Relaxed structures: Pnnm RuSb2(110) on Fd-3m Ge(110)

3 cells of RuSb2(110) on 4 of Ge(110), with [001] along [1-1-1]; the film is strained by +3.1% and +2.0% in the plane and −0.9% along its normal. The learned potential PET-MAD placed the film on the substrate, for up to three pairs of terminations. DFT then relaxed up to 6 Å on each side of the interface, with the rest of the substrate held and the rest of the film rigid, and the same atoms of each slab alone.

The interface (88 Ge, 8 H, 30 Ru and 60 Sb atoms), relaxed in r2SCAN+rVV10:
186
Lattice="8.0016 5.658 0 -8.0016 5.658 0 0 0 57.6" pbc="T T F"
H 0.011 1.942 6.786
H -6 5.136 6.782
H -1.999 5.136 6.782
H 2.001 5.136 6.782
H 6.002 5.136 6.782
H -3.99 7.6 6.786
H 0.011 7.6 6.786
H 4.012 7.6 6.786
Ge -3.997 2.852 8.027
Ge 0.004 2.852 8.027
Ge 4.005 2.852 8.027
Ge -1.997 4.229 8.027
Ge 2.004 4.229 8.027
Ge 0.004 8.509 8.027
Ge -1.997 9.887 8.027
Ge 2.004 9.887 8.027
Ge 0.004 1.418 9.999
Ge -5.998 5.659 9.999
Ge -1.997 5.659 9.999
Ge 2.004 5.659 9.999
Ge 6.005 5.659 9.999
Ge -3.997 7.076 9.999
Ge 0.004 7.076 9.999
Ge 4.005 7.076 9.999
Ge -3.999 2.829 12.001
Ge 0.002 2.829 12.001
Ge -5.999 4.246 12.001
Ge -1.998 4.246 12.001
Ge 2.003 4.246 12.001
Ge 6.004 4.246 12.001
Ge -3.999 8.487 12.001
Ge 0.002 8.487 12.001
Ge 0 1.414 14.002
Ge -6.001 5.658 14.002
Ge -2 5.658 14.002
Ge 2 5.658 14.002
Ge 6.001 5.658 14.002
Ge -4.001 7.072 14.002
Ge 0 7.073 14.002
Ge 4.001 7.072 14.002
Ge -4.001 2.829 16.002
Ge 0 2.829 16.002
Ge 4.001 2.829 16.002
Ge -6.001 4.244 16.002
Ge -2 4.244 16.002
Ge 2 4.244 16.002
Ge 6.001 4.244 16.002
Ge 0 8.487 16.002
Ge 0 1.414 18.003
Ge -6.001 5.658 18.003
Ge -2 5.658 18.003
Ge 2 5.658 18.003
Ge 6.001 5.658 18.003
Ge -4.001 7.072 18.003
Ge 0 7.073 18.003
Ge 4.001 7.072 18.003
Ge -4.001 2.829 20.003
Ge 0 2.829 20.003
Ge 4.001 2.829 20.003
Ge -6.001 4.244 20.003
Ge -2 4.244 20.003
Ge 2 4.244 20.003
Ge 6.001 4.244 20.003
Ge 0 8.487 20.003
Ge 0 1.414 22.004
Ge -6.001 5.658 22.004
Ge -2 5.658 22.004
Ge 2 5.658 22.004
Ge 6.001 5.658 22.004
Ge -4.001 7.072 22.004
Ge 0 7.073 22.004
Ge 4.001 7.072 22.004
Ge 3.994 2.929 23.894
Ge -5.984 4.245 23.939
Ge 0.044 8.499 23.939
Ge -2.014 4.167 23.977
Ge -1.965 9.911 24.006
Ge 0.027 2.809 24.12
Ge 1.995 4.309 24.116
Ge 3.97 8.427 24.068
Ge -6.002 5.75 25.837
Ge -2.012 5.74 25.813
Ge 0.075 6.918 25.785
Ge -4.012 7.146 25.799
Ge 6.056 5.699 25.992
Ge 3.994 6.988 26.135
Ge -0.002 1.484 26.28
Ge 1.985 5.469 26.387
Ge -0.071 8.639 27.41
Ge 2.134 9.726 27.55
Ge 3.988 2.941 27.742
Ge -3.701 2.968 28.023
Ge 5.891 4.474 28.115
Ge -1.968 4.819 28.058
Ge 1.97 3.957 28.676
Ge 0.155 2.172 28.841
Sb -3.516 6.587 29.334
Sb -6.499 5.529 29.569
Sb -0.768 8.501 29.874
Sb -0.659 5.15 30.582
Sb -3.268 3.221 30.7
Sb 2.191 7.174 30.917
Ru 1.871 4.646 31.193
Ru -0.712 2.609 31.323
Ru -4.65 5.463 31.422
Ru -2.217 7.156 31.449
Ru 0.954 9.447 31.441
Ru 4.649 6.353 31.497
Sb 1.833 1.991 32.098
Sb 4.424 3.745 32.056
Sb 7.185 5.701 32.144
Sb -0.379 7.887 33.295
Sb -5.562 4.072 33.478
Sb -2.992 5.853 33.467
Sb 1.293 5.468 33.746
Sb -1.286 3.493 33.757
Sb 4.041 7.284 33.808
Sb 1.866 1.872 35.026
Sb 4.533 3.758 35.026
Sb 7.2 5.644 35.026
Ru -2.303 2.118 35.79
Ru 0.364 4.004 35.79
Ru -6.304 4.946 35.789
Ru 3.032 5.89 35.79
Ru -3.637 6.832 35.789
Ru -0.969 8.718 35.789
Sb -3.805 4.248 36.549
Sb -1.137 6.134 36.549
Sb 1.53 8.02 36.549
Sb -0.632 2.574 37.811
Sb 2.035 4.46 37.811
Sb 4.702 6.346 37.811
Sb -6.947 5.873 38.178
Sb -4.28 7.758 38.178
Sb -1.613 9.645 38.178
Sb -3.778 4.196 39.438
Sb -1.111 6.082 39.438
Sb 1.556 7.968 39.438
Ru -1.279 3.497 40.201
Ru 1.388 5.383 40.201
Ru -5.279 6.327 40.202
Ru 4.056 7.269 40.201
Ru -2.612 8.213 40.202
Ru 0.055 10.099 40.202
Sb 1.22 2.8 40.961
Sb 3.888 4.686 40.961
Sb 6.555 6.572 40.961
Sb -6.276 4.897 42.223
Sb -3.609 6.783 42.223
Sb -0.941 8.669 42.223
Sb -1.922 4.424 42.59
Sb 0.745 6.31 42.59
Sb 3.412 8.196 42.59
Sb 1.247 2.747 43.85
Sb 3.914 4.633 43.85
Sb 6.582 6.519 43.85
Ru -2.922 2.993 44.614
Ru -0.254 4.879 44.614
Ru -6.923 5.821 44.613
Ru 2.413 6.765 44.614
Ru -4.255 7.707 44.613
Ru -1.588 9.593 44.613
Sb -4.423 5.123 45.373
Sb -1.756 7.009 45.373
Sb 0.911 8.895 45.373
Sb -1.221 3.42 46.623
Sb 1.447 5.306 46.623
Sb 4.114 7.192 46.623
Sb 0.447 1.057 47.014
Sb 3.114 2.943 47.014
Sb 5.782 4.829 47.014
Sb -4.381 5.071 48.265
Sb -1.714 6.957 48.265
Sb 0.953 8.843 48.265
Ru -1.83 4.281 48.992
Ru 0.837 6.167 48.992
Ru 3.504 8.053 48.992
Ru 2.086 1.566 49.084
Ru 4.753 3.452 49.084
Ru 7.42 5.338 49.084
Sb -2.045 1.763 49.71
Sb 0.622 3.649 49.71
Sb 3.289 5.535 49.71
Sb -6.523 5.258 50.772
Sb -3.856 7.144 50.772
Sb -1.188 9.03 50.772

The strained slab of Pnnm RuSb2(110) alone (30 Ru and 60 Sb atoms), relaxed in r2SCAN+rVV10:
90
Lattice="8.0016 5.658 0 -8.0016 5.658 0 0 0 34.56" pbc="T T F"
Sb -5.459 4.379 6.603
Sb -4.001 7.816 7.137
Sb -1.06 9.733 7.144
Sb -0.267 5.536 7.945
Sb -2.876 3.632 8.009
Sb 2.588 7.207 8.157
Ru -1.738 7.631 8.597
Ru 2.029 4.641 8.692
Ru -4.387 5.696 8.678
Ru 5.161 6.852 8.749
Ru 1.015 9.382 8.695
Ru -0.436 3.011 8.769
Sb -0.455 0.344 9.423
Sb 2.006 2.143 9.447
Sb 4.659 4.24 9.386
Sb -5.374 4.299 10.699
Sb -2.724 6.215 10.656
Sb -0.075 8.035 10.67
Sb 1.608 5.645 11.047
Sb -1.055 3.835 11.088
Sb 4.327 7.578 11.068
Sb 2.151 2.11 12.313
Sb 4.818 3.996 12.313
Sb 7.485 5.882 12.313
Ru -2.018 2.356 13.077
Ru 0.649 4.242 13.077
Ru -6.019 5.184 13.076
Ru 3.316 6.128 13.077
Ru -3.352 7.069 13.076
Ru -0.685 8.956 13.076
Sb -3.52 4.486 13.836
Sb -0.853 6.372 13.836
Sb 1.815 8.258 13.836
Sb -0.347 2.812 15.098
Sb 2.32 4.698 15.098
Sb 4.987 6.584 15.098
Sb -6.663 6.11 15.465
Sb -3.996 7.996 15.465
Sb -1.328 9.882 15.465
Sb -3.493 4.434 16.726
Sb -0.826 6.32 16.726
Sb 1.841 8.206 16.726
Ru -0.994 3.735 17.488
Ru 1.673 5.621 17.488
Ru -4.995 6.565 17.489
Ru 4.34 7.507 17.488
Ru -2.328 8.451 17.489
Ru 0.34 10.337 17.489
Sb -1.162 1.151 18.248
Sb 1.505 3.037 18.248
Sb 4.172 4.923 18.248
Sb -5.991 5.135 19.51
Sb -3.324 7.021 19.51
Sb -0.657 8.907 19.51
Sb -1.638 4.662 19.877
Sb 1.03 6.548 19.877
Sb 3.697 8.434 19.877
Sb -1.135 1.099 21.137
Sb 1.532 2.985 21.137
Sb 4.199 4.871 21.137
Ru -2.637 3.231 21.901
Ru 0.03 5.117 21.901
Ru -6.638 6.059 21.9
Ru 2.698 7.003 21.901
Ru -3.971 7.945 21.9
Ru -1.304 9.831 21.9
Sb -4.139 5.361 22.66
Sb -1.471 7.247 22.66
Sb 1.196 9.133 22.66
Sb -0.936 3.658 23.91
Sb 1.731 5.544 23.91
Sb 4.399 7.43 23.91
Sb 0.732 1.294 24.301
Sb 3.399 3.18 24.301
Sb 6.066 5.067 24.301
Sb -4.096 5.309 25.552
Sb -1.429 7.195 25.552
Sb 1.238 9.081 25.552
Ru -1.545 4.519 26.279
Ru 1.122 6.405 26.279
Ru 3.789 8.291 26.279
Ru 2.371 1.804 26.371
Ru 5.038 3.69 26.371
Ru 7.705 5.576 26.371
Sb -1.761 2.001 26.997
Sb 0.906 3.887 26.997
Sb 3.574 5.773 26.997
Sb -6.238 5.496 28.059
Sb -3.571 7.382 28.059
Sb -0.904 9.268 28.059
